Relaxed structures from a DFT study of an adlayer of PhEt on Ru(10-15)

They can include metastable forms and reference structures, such as a clean host or a free molecule. Learned potentials proposed many of the starting structures, and made any amorphous part.

A slab (C8H10Ru100), relaxed in rev-vdW-DF2 with the first 50 atoms held:
118
Lattice="14.2115 0 0 -6.4626 11.9131 0 0 0 27.5" pbc="T T F"
Ru 7.378 0.919 6
Ru 6.086 3.301 6
Ru 4.793 5.684 6
Ru 3.501 8.067 6
Ru 2.208 10.449 6
Ru 0.273 0.148 6.134
Ru -1.02 2.53 6.134
Ru -2.312 4.913 6.134
Ru -3.605 7.296 6.134
Ru -4.897 9.678 6.134
Ru 4.793 1.058 6.803
Ru 3.501 3.441 6.803
Ru 2.208 5.824 6.803
Ru 0.916 8.206 6.803
Ru -0.377 10.589 6.803
Ru 11.899 0.287 6.937
Ru 10.607 2.67 6.937
Ru 9.314 5.053 6.937
Ru 8.022 7.435 6.937
Ru 6.729 9.818 6.937
Ru 2.208 1.198 7.607
Ru 0.916 3.581 7.607
Ru -0.377 5.963 7.607
Ru -1.669 8.346 7.607
Ru -2.962 10.729 7.607
Ru 9.314 0.427 7.741
Ru 8.022 2.81 7.741
Ru 6.729 5.192 7.741
Ru 5.437 7.575 7.741
Ru 4.144 9.957 7.741
Ru -0.377 1.338 8.41
Ru -1.669 3.72 8.41
Ru -2.962 6.103 8.41
Ru -4.254 8.485 8.41
Ru -5.547 10.868 8.41
Ru 6.729 0.567 8.544
Ru 5.437 2.949 8.544
Ru 4.144 5.332 8.544
Ru 2.852 7.714 8.544
Ru 1.559 10.097 8.544
Ru 11.25 1.477 9.214
Ru 9.957 3.86 9.214
Ru 8.665 6.242 9.214
Ru 7.372 8.625 9.214
Ru 6.08 11.008 9.214
Ru 4.144 0.706 9.348
Ru 2.852 3.089 9.348
Ru 1.559 5.471 9.348
Ru 0.267 7.854 9.348
Ru -1.026 10.237 9.348
Ru 8.668 1.62 10.006
Ru 7.376 4.007 10.009
Ru 6.09 6.389 10.013
Ru 4.799 8.77 10.013
Ru 3.504 11.149 10.012
Ru 1.57 0.852 10.122
Ru 0.277 3.23 10.119
Ru -1.018 5.617 10.12
Ru -2.307 7.995 10.122
Ru -3.597 10.383 10.11
Ru 6.078 1.757 10.798
Ru 4.79 4.14 10.797
Ru 3.493 6.522 10.796
Ru 2.202 8.909 10.797
Ru 0.908 11.287 10.797
Ru 11.896 3.367 10.945
Ru 9.289 8.129 10.935
Ru 8.002 10.502 10.935
Ru 13.169 0.988 10.951
Ru 10.59 5.734 10.957
Ru 3.48 1.884 11.649
Ru 2.184 4.268 11.649
Ru 0.893 6.656 11.648
Ru -0.403 9.036 11.65
Ru 10.582 1.105 11.712
Ru 9.281 3.505 11.711
Ru 8.003 5.882 11.737
Ru 5.417 10.649 11.736
Ru -1.691 11.418 11.652
Ru 6.707 8.263 11.752
Ru 0.893 2 12.33
Ru -0.369 4.429 12.312
Ru -1.719 6.805 12.333
Ru -3.006 9.173 12.328
Ru -4.293 11.546 12.328
Ru 7.961 1.24 12.47
Ru 6.678 3.622 12.472
Ru 5.384 6.005 12.473
Ru 4.092 8.39 12.473
Ru 2.797 10.773 12.473
Ru 9.991 7.008 13.085
Ru 8.707 9.349 13.089
Ru 7.439 11.707 13.082
Ru 5.487 1.438 13.238
Ru 12.605 2.196 13.16
Ru 4.187 3.817 13.234
Ru 11.283 4.579 13.153
Ru 2.904 6.199 13.236
Ru 1.609 8.577 13.235
Ru 0.32 10.962 13.237
H 9.907 1.669 14.722
H 0.535 4.996 14.821
C 10.733 2.366 14.886
H -1.041 7.015 14.942
C 10.431 3.766 15.013
H 9.388 4.068 15.118
C 12.015 1.852 15.211
C -1.11 2.787 15.274
C -1.381 4.207 15.347
C 11.492 4.671 15.362
H 12.137 0.804 15.494
H -0.118 2.449 15.579
C -0.213 5.117 15.636
H -2.944 5.673 15.728
C -0.525 6.593 15.824
H 0.407 7.163 15.954
H 0.296 4.718 16.534
H -1.157 6.775 16.707

A slab (C8H10Ru100), relaxed in rev-vdW-DF2 with the first 50 atoms held:
118
Lattice="14.2115 0 0 -6.4626 11.9131 0 0 0 27.5" pbc="T T F"
Ru 7.378 0.919 6
Ru 6.086 3.301 6
Ru 4.793 5.684 6
Ru 3.501 8.067 6
Ru 2.208 10.449 6
Ru 0.273 0.148 6.134
Ru -1.02 2.53 6.134
Ru -2.312 4.913 6.134
Ru -3.605 7.296 6.134
Ru -4.897 9.678 6.134
Ru 4.793 1.058 6.803
Ru 3.501 3.441 6.803
Ru 2.208 5.824 6.803
Ru 0.916 8.206 6.803
Ru -0.377 10.589 6.803
Ru 11.899 0.287 6.937
Ru 10.607 2.67 6.937
Ru 9.314 5.053 6.937
Ru 8.022 7.435 6.937
Ru 6.729 9.818 6.937
Ru 2.208 1.198 7.607
Ru 0.916 3.581 7.607
Ru -0.377 5.963 7.607
Ru -1.669 8.346 7.607
Ru -2.962 10.729 7.607
Ru 9.314 0.427 7.741
Ru 8.022 2.81 7.741
Ru 6.729 5.192 7.741
Ru 5.437 7.575 7.741
Ru 4.144 9.957 7.741
Ru -0.377 1.338 8.41
Ru -1.669 3.72 8.41
Ru -2.962 6.103 8.41
Ru -4.254 8.485 8.41
Ru -5.547 10.868 8.41
Ru 6.729 0.567 8.544
Ru 5.437 2.949 8.544
Ru 4.144 5.332 8.544
Ru 2.852 7.714 8.544
Ru 1.559 10.097 8.544
Ru 11.25 1.477 9.214
Ru 9.957 3.86 9.214
Ru 8.665 6.242 9.214
Ru 7.372 8.625 9.214
Ru 6.08 11.008 9.214
Ru 4.144 0.706 9.348
Ru 2.852 3.089 9.348
Ru 1.559 5.471 9.348
Ru 0.267 7.854 9.348
Ru -1.026 10.237 9.348
Ru 8.671 1.625 10.011
Ru 7.383 4.006 10.014
Ru 6.091 6.387 10.012
Ru 4.795 8.766 10.01
Ru 3.497 11.151 10.004
Ru 1.57 0.848 10.123
Ru 0.277 3.232 10.121
Ru -1.014 5.615 10.122
Ru -2.307 8 10.112
Ru -3.598 10.382 10.123
Ru 6.082 1.758 10.797
Ru 4.786 4.14 10.797
Ru 3.495 6.526 10.797
Ru 2.202 8.907 10.797
Ru 0.91 11.287 10.798
Ru 13.182 0.989 10.923
Ru 10.582 5.745 10.937
Ru 9.297 8.125 10.946
Ru 8.006 10.518 10.939
Ru 11.883 3.353 10.955
Ru 3.475 1.885 11.649
Ru 2.184 4.274 11.649
Ru 0.89 6.654 11.648
Ru -1.69 11.415 11.648
Ru 10.575 1.122 11.722
Ru 9.297 3.501 11.739
Ru 6.707 8.266 11.73
Ru -0.4 9.035 11.652
Ru 5.405 10.632 11.714
Ru 7.998 5.881 11.75
Ru 0.909 2.046 12.32
Ru -0.418 4.44 12.33
Ru -1.714 6.79 12.33
Ru -2.998 9.162 12.331
Ru -4.259 11.53 12.324
Ru 7.971 1.24 12.472
Ru 6.675 3.623 12.474
Ru 5.383 6.009 12.473
Ru 4.09 8.39 12.472
Ru 2.795 10.771 12.472
Ru 11.29 4.62 13.086
Ru 10.005 6.956 13.092
Ru 8.722 9.334 13.097
Ru 7.419 11.724 13.12
Ru 5.48 1.435 13.234
Ru 12.589 2.201 13.155
Ru 4.193 3.814 13.236
Ru 2.899 6.195 13.234
Ru 1.611 8.581 13.236
Ru 0.316 10.968 13.237
H 5.127 10.91 14.844
C 5.848 11.73 14.907
C 11.792 1.17 14.998
C 0.368 0.612 15.102
H 10.714 1.304 15.103
C -0.139 1.981 15.091
H 0.581 2.794 15.215
H 8.621 9.787 15.217
C 7.205 11.427 15.239
H 1.431 0.464 15.31
C 12.689 2.239 15.316
H 6.887 9.316 15.391
H 12.348 3.184 15.738
C 7.636 10.062 15.704
C 7.87 9.98 17.218
H 8.185 8.968 17.505
H -5.564 10.689 17.537
H 6.943 10.222 17.758

A slab (C8H10Ru100), relaxed in rev-vdW-DF2 with the first 50 atoms held:
118
Lattice="14.2115 0 0 -6.4626 11.9131 0 0 0 27.5" pbc="T T F"
Ru 7.378 0.919 6
Ru 6.086 3.301 6
Ru 4.793 5.684 6
Ru 3.501 8.067 6
Ru 2.208 10.449 6
Ru 0.273 0.148 6.134
Ru -1.02 2.53 6.134
Ru -2.312 4.913 6.134
Ru -3.605 7.296 6.134
Ru -4.897 9.678 6.134
Ru 4.793 1.058 6.803
Ru 3.501 3.441 6.803
Ru 2.208 5.824 6.803
Ru 0.916 8.206 6.803
Ru -0.377 10.589 6.803
Ru 11.899 0.287 6.937
Ru 10.607 2.67 6.937
Ru 9.314 5.053 6.937
Ru 8.022 7.435 6.937
Ru 6.729 9.818 6.937
Ru 2.208 1.198 7.607
Ru 0.916 3.581 7.607
Ru -0.377 5.963 7.607
Ru -1.669 8.346 7.607
Ru -2.962 10.729 7.607
Ru 9.314 0.427 7.741
Ru 8.022 2.81 7.741
Ru 6.729 5.192 7.741
Ru 5.437 7.575 7.741
Ru 4.144 9.957 7.741
Ru -0.377 1.338 8.41
Ru -1.669 3.72 8.41
Ru -2.962 6.103 8.41
Ru -4.254 8.485 8.41
Ru -5.547 10.868 8.41
Ru 6.729 0.567 8.544
Ru 5.437 2.949 8.544
Ru 4.144 5.332 8.544
Ru 2.852 7.714 8.544
Ru 1.559 10.097 8.544
Ru 11.25 1.477 9.214
Ru 9.957 3.86 9.214
Ru 8.665 6.242 9.214
Ru 7.372 8.625 9.214
Ru 6.08 11.008 9.214
Ru 4.144 0.706 9.348
Ru 2.852 3.089 9.348
Ru 1.559 5.471 9.348
Ru 0.267 7.854 9.348
Ru -1.026 10.237 9.348
Ru 8.67 1.624 10.008
Ru 7.384 4.007 10.011
Ru 6.091 6.389 10.011
Ru 4.795 8.767 10.008
Ru 3.5 11.151 10
Ru 1.568 0.845 10.12
Ru 0.279 3.229 10.123
Ru -1.011 5.619 10.123
Ru -2.308 8 10.114
Ru -3.594 10.381 10.125
Ru 6.076 1.757 10.797
Ru 4.786 4.142 10.797
Ru 3.492 6.523 10.798
Ru 2.202 8.907 10.799
Ru 0.91 11.286 10.799
Ru 13.172 0.989 10.915
Ru 11.873 3.364 10.929
Ru 10.582 5.746 10.936
Ru 9.298 8.123 10.94
Ru 8.012 10.511 10.922
Ru 0.893 6.655 11.65
Ru -1.688 11.416 11.648
Ru 10.572 1.112 11.726
Ru 3.48 1.891 11.65
Ru 9.296 3.498 11.739
Ru 2.187 4.27 11.653
Ru 7.995 5.881 11.75
Ru 6.706 8.267 11.732
Ru -0.402 9.034 11.657
Ru 5.403 10.646 11.737
Ru -0.437 4.434 12.323
Ru -1.712 6.785 12.33
Ru -2.999 9.161 12.33
Ru -4.259 11.523 12.327
Ru 0.878 2.023 12.375
Ru 7.97 1.241 12.472
Ru 6.68 3.625 12.471
Ru 5.388 6.012 12.471
Ru 4.093 8.393 12.472
Ru 2.805 10.773 12.47
Ru 12.579 2.209 13.12
Ru 11.278 4.616 13.082
Ru 10.006 6.957 13.089
Ru 8.723 9.316 13.091
Ru 7.392 11.68 13.104
Ru 5.482 1.439 13.235
Ru 4.205 3.821 13.237
Ru 2.903 6.194 13.235
Ru 1.612 8.584 13.237
Ru 0.317 10.966 13.237
C 0.905 2.097 14.617
H 2.163 0.321 14.821
C 1.122 0.673 14.777
H 1.765 2.755 14.787
C -0.423 2.616 14.966
H -5.237 9.839 15.117
C 12.96 0.29 15.213
C 7.837 11.688 15.206
C 12.718 1.718 15.254
H -0.494 3.658 15.284
H 5.682 11.532 15.491
H 11.803 2.082 15.729
H 7.273 9.679 15.705
C 8.166 10.323 15.75
C -5.482 10.358 17.178
H -4.562 10.958 17.223
H 8.963 9.343 17.528
H 7.995 10.803 17.865

A slab (C8H10Ru100), relaxed in rev-vdW-DF2 with the first 50 atoms held:
118
Lattice="14.2115 0 0 -6.4626 11.9131 0 0 0 27.5" pbc="T T F"
Ru 7.378 0.919 6
Ru 6.086 3.301 6
Ru 4.793 5.684 6
Ru 3.501 8.067 6
Ru 2.208 10.449 6
Ru 0.273 0.148 6.134
Ru -1.02 2.53 6.134
Ru -2.312 4.913 6.134
Ru -3.605 7.296 6.134
Ru -4.897 9.678 6.134
Ru 4.793 1.058 6.803
Ru 3.501 3.441 6.803
Ru 2.208 5.824 6.803
Ru 0.916 8.206 6.803
Ru -0.377 10.589 6.803
Ru 11.899 0.287 6.937
Ru 10.607 2.67 6.937
Ru 9.314 5.053 6.937
Ru 8.022 7.435 6.937
Ru 6.729 9.818 6.937
Ru 2.208 1.198 7.607
Ru 0.916 3.581 7.607
Ru -0.377 5.963 7.607
Ru -1.669 8.346 7.607
Ru -2.962 10.729 7.607
Ru 9.314 0.427 7.741
Ru 8.022 2.81 7.741
Ru 6.729 5.192 7.741
Ru 5.437 7.575 7.741
Ru 4.144 9.957 7.741
Ru -0.377 1.338 8.41
Ru -1.669 3.72 8.41
Ru -2.962 6.103 8.41
Ru -4.254 8.485 8.41
Ru -5.547 10.868 8.41
Ru 6.729 0.567 8.544
Ru 5.437 2.949 8.544
Ru 4.144 5.332 8.544
Ru 2.852 7.714 8.544
Ru 1.559 10.097 8.544
Ru 11.25 1.477 9.214
Ru 9.957 3.86 9.214
Ru 8.665 6.242 9.214
Ru 7.372 8.625 9.214
Ru 6.08 11.008 9.214
Ru 4.144 0.706 9.348
Ru 2.852 3.089 9.348
Ru 1.559 5.471 9.348
Ru 0.267 7.854 9.348
Ru -1.026 10.237 9.348
Ru 8.675 1.619 10.012
Ru 7.375 4.003 10.004
Ru 6.085 6.389 10.01
Ru 4.797 8.771 10.012
Ru 3.506 11.154 10.014
Ru 1.571 0.851 10.111
Ru 0.278 3.235 10.122
Ru -1.015 5.613 10.122
Ru -2.309 7.996 10.122
Ru -3.599 10.38 10.122
Ru 6.078 1.759 10.797
Ru 4.787 4.14 10.798
Ru 3.497 6.523 10.797
Ru 2.2 8.905 10.798
Ru 0.909 11.291 10.798
Ru 13.172 0.973 10.936
Ru 11.878 3.368 10.945
Ru 10.602 5.75 10.932
Ru 9.299 8.118 10.946
Ru 7.998 10.51 10.943
Ru 2.186 4.268 11.649
Ru 0.89 6.65 11.648
Ru -0.401 9.04 11.649
Ru -1.695 11.421 11.649
Ru 10.586 1.12 11.738
Ru 3.478 1.887 11.652
Ru 9.286 3.487 11.714
Ru 7.985 5.889 11.718
Ru 6.711 8.265 11.733
Ru 5.414 10.645 11.751
Ru 0.876 2.016 12.329
Ru -0.396 4.379 12.329
Ru -1.664 6.807 12.322
Ru -3.002 9.201 12.322
Ru -4.302 11.558 12.329
Ru 7.968 1.243 12.473
Ru 6.672 3.625 12.472
Ru 5.386 6.005 12.473
Ru 4.091 8.389 12.473
Ru 2.798 10.772 12.473
Ru 12.606 2.18 13.082
Ru 11.301 4.576 13.148
Ru 10.005 6.978 13.149
Ru 8.7 9.38 13.09
Ru 7.407 11.74 13.091
Ru 5.49 1.432 13.237
Ru 4.194 3.82 13.237
Ru 2.895 6.2 13.234
Ru 1.606 8.581 13.237
Ru 0.314 10.961 13.236
H 8.761 4.07 14.853
C 9.548 4.821 14.949
C 9.156 6.207 15.036
C -2.319 5.402 15.144
C -2.716 6.803 15.07
H -1.92 7.55 15.141
H -2.792 9.754 15.086
H 8.094 6.439 15.153
C 10.873 4.405 15.261
C 10.148 7.215 15.304
H 8.941 9.021 15.27
H -1.287 5.177 15.415
H 11.075 3.398 15.631
C -4.442 8.56 15.882
C -3.305 9.561 16.044
H -3.692 10.526 16.398
H -2.56 9.203 16.771
H 9.283 8.385 16.86

A slab (C8H10Ru100), relaxed in rev-vdW-DF2 with the first 50 atoms held:
118
Lattice="14.2115 0 0 -6.4626 11.9131 0 0 0 27.5" pbc="T T F"
Ru 7.378 0.919 6
Ru 6.086 3.301 6
Ru 4.793 5.684 6
Ru 3.501 8.067 6
Ru 2.208 10.449 6
Ru 0.273 0.148 6.134
Ru -1.02 2.53 6.134
Ru -2.312 4.913 6.134
Ru -3.605 7.296 6.134
Ru -4.897 9.678 6.134
Ru 4.793 1.058 6.803
Ru 3.501 3.441 6.803
Ru 2.208 5.824 6.803
Ru 0.916 8.206 6.803
Ru -0.377 10.589 6.803
Ru 11.899 0.287 6.937
Ru 10.607 2.67 6.937
Ru 9.314 5.053 6.937
Ru 8.022 7.435 6.937
Ru 6.729 9.818 6.937
Ru 2.208 1.198 7.607
Ru 0.916 3.581 7.607
Ru -0.377 5.963 7.607
Ru -1.669 8.346 7.607
Ru -2.962 10.729 7.607
Ru 9.314 0.427 7.741
Ru 8.022 2.81 7.741
Ru 6.729 5.192 7.741
Ru 5.437 7.575 7.741
Ru 4.144 9.957 7.741
Ru -0.377 1.338 8.41
Ru -1.669 3.72 8.41
Ru -2.962 6.103 8.41
Ru -4.254 8.485 8.41
Ru -5.547 10.868 8.41
Ru 6.729 0.567 8.544
Ru 5.437 2.949 8.544
Ru 4.144 5.332 8.544
Ru 2.852 7.714 8.544
Ru 1.559 10.097 8.544
Ru 11.25 1.477 9.214
Ru 9.957 3.86 9.214
Ru 8.665 6.242 9.214
Ru 7.372 8.625 9.214
Ru 6.08 11.008 9.214
Ru 4.144 0.706 9.348
Ru 2.852 3.089 9.348
Ru 1.559 5.471 9.348
Ru 0.267 7.854 9.348
Ru -1.026 10.237 9.348
Ru 8.674 1.618 10.009
Ru 7.378 4.003 9.999
Ru 6.087 6.389 10.011
Ru 4.799 8.77 10.011
Ru 3.506 11.153 10.011
Ru 1.571 0.851 10.111
Ru 0.283 3.234 10.124
Ru -1.017 5.617 10.123
Ru -2.31 7.999 10.117
Ru -3.597 10.386 10.124
Ru 6.078 1.759 10.8
Ru 4.787 4.139 10.799
Ru 3.492 6.522 10.798
Ru 2.201 8.905 10.797
Ru 0.906 11.286 10.798
Ru 13.172 0.972 10.933
Ru 11.881 3.359 10.931
Ru 10.592 5.743 10.919
Ru 9.299 8.128 10.932
Ru 7.997 10.512 10.933
Ru 2.189 4.268 11.65
Ru -1.692 11.421 11.65
Ru 10.585 1.119 11.738
Ru 3.477 1.887 11.656
Ru 9.28 3.49 11.727
Ru 7.994 5.873 11.732
Ru 0.893 6.654 11.652
Ru 6.709 8.263 11.74
Ru -0.397 9.037 11.651
Ru 5.412 10.644 11.752
Ru 0.874 2.015 12.329
Ru -0.397 4.366 12.323
Ru -3.018 9.209 12.327
Ru -4.3 11.551 12.331
Ru -1.704 6.784 12.374
Ru 7.97 1.244 12.472
Ru 6.681 3.627 12.47
Ru 5.387 6.006 12.472
Ru 4.097 8.389 12.471
Ru 2.801 10.775 12.471
Ru 12.603 2.167 13.079
Ru 11.301 4.562 13.116
Ru 9.96 6.992 13.117
Ru 8.685 9.385 13.076
Ru 7.412 11.733 13.088
Ru 5.49 1.434 13.238
Ru 4.196 3.819 13.238
Ru 2.898 6.203 13.235
Ru 1.619 8.586 13.236
Ru 0.319 10.959 13.236
C -1.633 6.763 14.617
H -0.642 7.202 14.783
C -2.782 7.62 14.847
C -1.794 5.341 14.922
H -2.604 8.695 14.961
H 8.504 4.109 15.227
H -0.896 4.768 15.167
C 11.136 4.807 15.266
H 7.832 5.735 15.33
C 9.974 5.664 15.267
C 10.169 7.086 15.262
H 11.054 3.817 15.725
C 8.647 5.094 15.702
H 9.403 7.738 15.692
C 8.56 4.96 17.229
H 7.588 4.536 17.518
H 9.347 4.298 17.619
H 8.666 5.938 17.722

A slab (C16H20Ru100), relaxed in rev-vdW-DF2 with the first 50 atoms held:
136
Lattice="14.2115 0 0 -6.4626 11.9131 0 0 0 27.5" pbc="T T F"
Ru 7.378 0.919 6
Ru 6.086 3.301 6
Ru 4.793 5.684 6
Ru 3.501 8.067 6
Ru 2.208 10.449 6
Ru 0.273 0.148 6.134
Ru -1.02 2.53 6.134
Ru -2.312 4.913 6.134
Ru -3.605 7.296 6.134
Ru -4.897 9.678 6.134
Ru 4.793 1.058 6.803
Ru 3.501 3.441 6.803
Ru 2.208 5.824 6.803
Ru 0.916 8.206 6.803
Ru -0.377 10.589 6.803
Ru 11.899 0.287 6.937
Ru 10.607 2.67 6.937
Ru 9.314 5.053 6.937
Ru 8.022 7.435 6.937
Ru 6.729 9.818 6.937
Ru 2.208 1.198 7.607
Ru 0.916 3.581 7.607
Ru -0.377 5.963 7.607
Ru -1.669 8.346 7.607
Ru -2.962 10.729 7.607
Ru 9.314 0.427 7.741
Ru 8.022 2.81 7.741
Ru 6.729 5.192 7.741
Ru 5.437 7.575 7.741
Ru 4.144 9.957 7.741
Ru -0.377 1.338 8.41
Ru -1.669 3.72 8.41
Ru -2.962 6.103 8.41
Ru -4.254 8.485 8.41
Ru -5.547 10.868 8.41
Ru 6.729 0.567 8.544
Ru 5.437 2.949 8.544
Ru 4.144 5.332 8.544
Ru 2.852 7.714 8.544
Ru 1.559 10.097 8.544
Ru 11.25 1.477 9.214
Ru 9.957 3.86 9.214
Ru 8.665 6.242 9.214
Ru 7.372 8.625 9.214
Ru 6.08 11.008 9.214
Ru 4.144 0.706 9.348
Ru 2.852 3.089 9.348
Ru 1.559 5.471 9.348
Ru 0.267 7.854 9.348
Ru -1.026 10.237 9.348
Ru 8.671 1.625 10.012
Ru 7.382 4.003 10.013
Ru 6.085 6.387 10.008
Ru 4.794 8.769 10.007
Ru 3.499 11.15 10.005
Ru 1.569 0.843 10.134
Ru 0.278 3.234 10.114
Ru -1.009 5.617 10.124
Ru -2.305 7.999 10.114
Ru -3.605 10.386 10.133
Ru 6.085 1.762 10.795
Ru 4.787 4.14 10.794
Ru 3.498 6.526 10.796
Ru 2.207 8.906 10.795
Ru 0.909 11.288 10.794
Ru 9.312 8.128 10.943
Ru 13.184 0.989 10.95
Ru 11.882 3.35 10.954
Ru 10.583 5.756 10.951
Ru 8.002 10.506 10.984
Ru 3.474 1.886 11.648
Ru 2.19 4.277 11.647
Ru 0.901 6.657 11.643
Ru -0.396 9.036 11.649
Ru -1.691 11.42 11.648
Ru 10.575 1.121 11.708
Ru 9.293 3.5 11.73
Ru 7.998 5.873 11.714
Ru 6.698 8.272 11.714
Ru 5.414 10.635 11.71
Ru 0.921 2.051 12.313
Ru -0.423 4.42 12.32
Ru -1.682 6.769 12.319
Ru -2.952 9.193 12.309
Ru -4.296 11.553 12.348
Ru 7.967 1.241 12.474
Ru 6.674 3.62 12.475
Ru 5.376 6.004 12.472
Ru 4.095 8.391 12.472
Ru 2.792 10.769 12.47
Ru 11.314 4.604 13.072
Ru 5.48 1.432 13.233
Ru 12.569 2.233 13.17
Ru 4.2 3.816 13.236
Ru 2.905 6.203 13.237
Ru 10.035 6.951 13.16
Ru 1.609 8.583 13.236
Ru 8.719 9.306 13.162
Ru 0.32 10.969 13.237
Ru 7.407 11.773 13.17
H 7.44 6.257 14.666
H 4.475 11.519 14.694
H 1.692 2.75 14.808
C 8.271 6.945 14.841
C 11.786 0.271 14.881
H 0.187 4.824 14.908
H -1.924 9.544 14.852
C 11.535 1.663 15.04
C 7.974 8.35 14.993
H -3.444 11.568 15.021
H 10.503 2.014 15.089
H 6.929 8.629 15.14
C 9.541 6.417 15.194
C 6.598 11.613 15.167
C -0.034 0.598 15.257
C -0.263 2.031 15.312
C -3.583 7.345 15.301
C 12.626 2.537 15.365
H 9.659 5.358 15.436
C -3.835 8.756 15.39
C 9.042 9.24 15.366
H 6.648 10.582 15.517
H 0.928 0.255 15.642
C 0.938 2.898 15.612
H -2.586 6.988 15.566
H -1.772 3.559 15.697
C -2.656 9.65 15.683
C 0.68 4.386 15.795
H -5.382 10.217 15.793
H 1.632 4.922 15.93
C -2.951 11.127 15.905
H -2.012 11.681 16.054
H 1.417 2.484 16.52
H -2.132 9.23 16.562
H 0.049 4.591 16.674
H -3.586 11.293 16.79

A slab (C16H20Ru100), relaxed in rev-vdW-DF2 with the first 50 atoms held:
136
Lattice="14.2115 0 0 -6.4626 11.9131 0 0 0 27.5" pbc="T T F"
Ru 7.378 0.919 6
Ru 6.086 3.301 6
Ru 4.793 5.684 6
Ru 3.501 8.067 6
Ru 2.208 10.449 6
Ru 0.273 0.148 6.134
Ru -1.02 2.53 6.134
Ru -2.312 4.913 6.134
Ru -3.605 7.296 6.134
Ru -4.897 9.678 6.134
Ru 4.793 1.058 6.803
Ru 3.501 3.441 6.803
Ru 2.208 5.824 6.803
Ru 0.916 8.206 6.803
Ru -0.377 10.589 6.803
Ru 11.899 0.287 6.937
Ru 10.607 2.67 6.937
Ru 9.314 5.053 6.937
Ru 8.022 7.435 6.937
Ru 6.729 9.818 6.937
Ru 2.208 1.198 7.607
Ru 0.916 3.581 7.607
Ru -0.377 5.963 7.607
Ru -1.669 8.346 7.607
Ru -2.962 10.729 7.607
Ru 9.314 0.427 7.741
Ru 8.022 2.81 7.741
Ru 6.729 5.192 7.741
Ru 5.437 7.575 7.741
Ru 4.144 9.957 7.741
Ru -0.377 1.338 8.41
Ru -1.669 3.72 8.41
Ru -2.962 6.103 8.41
Ru -4.254 8.485 8.41
Ru -5.547 10.868 8.41
Ru 6.729 0.567 8.544
Ru 5.437 2.949 8.544
Ru 4.144 5.332 8.544
Ru 2.852 7.714 8.544
Ru 1.559 10.097 8.544
Ru 11.25 1.477 9.214
Ru 9.957 3.86 9.214
Ru 8.665 6.242 9.214
Ru 7.372 8.625 9.214
Ru 6.08 11.008 9.214
Ru 4.144 0.706 9.348
Ru 2.852 3.089 9.348
Ru 1.559 5.471 9.348
Ru 0.267 7.854 9.348
Ru -1.026 10.237 9.348
Ru 8.67 1.621 10.008
Ru 7.381 4.005 10.01
Ru 6.085 6.384 10.005
Ru 4.793 8.771 10.01
Ru 3.504 11.151 10.011
Ru 1.574 0.856 10.127
Ru 0.278 3.231 10.116
Ru -1.02 5.618 10.132
Ru -2.307 7.992 10.135
Ru -3.598 10.381 10.119
Ru 6.083 1.76 10.796
Ru 4.792 4.144 10.795
Ru 3.497 6.523 10.793
Ru 2.208 8.908 10.795
Ru 0.91 11.288 10.795
Ru 9.304 8.132 10.925
Ru 8.013 10.503 10.934
Ru 13.172 0.989 10.961
Ru 11.895 3.364 10.954
Ru 10.586 5.747 10.985
Ru 3.485 1.891 11.642
Ru 2.192 4.268 11.648
Ru 0.892 6.653 11.646
Ru -0.399 9.034 11.648
Ru -1.691 11.419 11.65
Ru 10.585 1.105 11.712
Ru 9.283 3.507 11.71
Ru 8.002 5.873 11.723
Ru 6.69 8.266 11.712
Ru 5.413 10.646 11.724
Ru 0.89 2.009 12.325
Ru -0.362 4.423 12.313
Ru -1.689 6.78 12.342
Ru -2.965 9.181 12.32
Ru -4.286 11.586 12.317
Ru 7.963 1.236 12.471
Ru 6.679 3.624 12.473
Ru 5.38 6.002 12.472
Ru 4.087 8.39 12.473
Ru 2.799 10.769 12.474
Ru 8.696 9.37 13.118
Ru 7.435 11.731 13.078
Ru 5.487 1.434 13.237
Ru 12.607 2.176 13.178
Ru 4.196 3.818 13.235
Ru 11.319 4.566 13.161
Ru 2.906 6.205 13.235
Ru 9.986 7.002 13.18
Ru 1.602 8.578 13.233
Ru 0.319 10.962 13.237
H 9.623 2.091 14.691
H 0.526 4.955 14.754
H 6.635 8.05 14.774
C 10.603 2.534 14.888
C 7.718 8.176 14.855
H 8.034 6.02 15.036
C 8.542 6.984 14.953
C 11.707 1.669 15.113
H 1.609 2.672 15.059
C 10.683 3.941 15.125
C -3.712 8.402 15.144
C -4.55 9.59 15.119
H 11.531 0.599 15.23
C 8.237 9.457 15.221
H 7.707 11.543 15.162
C -2.218 4.516 15.283
C 9.91 7.122 15.339
H -2.64 8.531 15.318
H 6.318 10.389 15.323
H -4.079 10.557 15.315
C -1.222 2.251 15.39
C -1.064 3.656 15.363
H 9.769 4.47 15.398
C 0.274 4.304 15.621
H -2.083 5.536 15.645
H -0.389 1.632 15.716
C 7.352 10.587 15.656
C 1.441 3.368 15.9
H 10.445 6.333 15.857
H 2.368 3.948 16.026
H 0.141 5.011 16.461
H 1.287 2.776 16.817
C 7.387 10.848 17.168
H 6.719 11.678 17.44
H -5.806 11.097 17.502
H 7.059 9.951 17.713
